Relaxed crystal structures

Gd3GaN (Pm-3m), relaxed in r2SCAN:
{"group": "Pm-3m", "cell": {"a": 4.802}, "sites": [["Gd", "3c", 0, 0.5, 0.5], ["Ga", "1a", 0, 0, 0], ["N", "1b", 0.5, 0.5, 0.5]]}

Pa3BiN (Pm-3m), relaxed in r2SCAN:
{"group": "Pm-3m", "cell": {"a": 4.774}, "sites": [["Pa", "3c", 0, 0.5, 0.5], ["Bi", "1a", 0, 0, 0], ["N", "1b", 0.5, 0.5, 0.5]]}

Th3SnN (Pm-3m), relaxed in r2SCAN:
{"group": "Pm-3m", "cell": {"a": 4.992}, "sites": [["Th", "3c", 0, 0.5, 0.5], ["Sn", "1a", 0, 0, 0], ["N", "1b", 0.5, 0.5, 0.5]]}

Th3PbN (Pm-3m), relaxed in r2SCAN:
{"group": "Pm-3m", "cell": {"a": 5.015}, "sites": [["Th", "3c", 0, 0.5, 0.5], ["Pb", "1a", 0, 0, 0], ["N", "1b", 0.5, 0.5, 0.5]]}

Th3HgN (Pm-3m), relaxed in r2SCAN:
{"group": "Pm-3m", "cell": {"a": 4.986}, "sites": [["Th", "3c", 0, 0.5, 0.5], ["Hg", "1a", 0, 0, 0], ["N", "1b", 0.5, 0.5, 0.5]]}

Th3PaN (Pm-3m), relaxed in r2SCAN:
{"group": "Pm-3m", "cell": {"a": 5.012}, "sites": [["Th", "3c", 0, 0.5, 0.5], ["Pa", "1a", 0, 0, 0], ["N", "1b", 0.5, 0.5, 0.5]]}

U3BiN (Pm-3m), relaxed in r2SCAN:
{"group": "Pm-3m", "cell": {"a": 4.858}, "sites": [["U", "3c", 0, 0.5, 0.5], ["Bi", "1a", 0, 0, 0], ["N", "1b", 0.5, 0.5, 0.5]]}

Th3GaN (Pm-3m), relaxed in r2SCAN:
{"group": "Pm-3m", "cell": {"a": 4.938}, "sites": [["Th", "3c", 0, 0.5, 0.5], ["Ga", "1a", 0, 0, 0], ["N", "1b", 0.5, 0.5, 0.5]]}
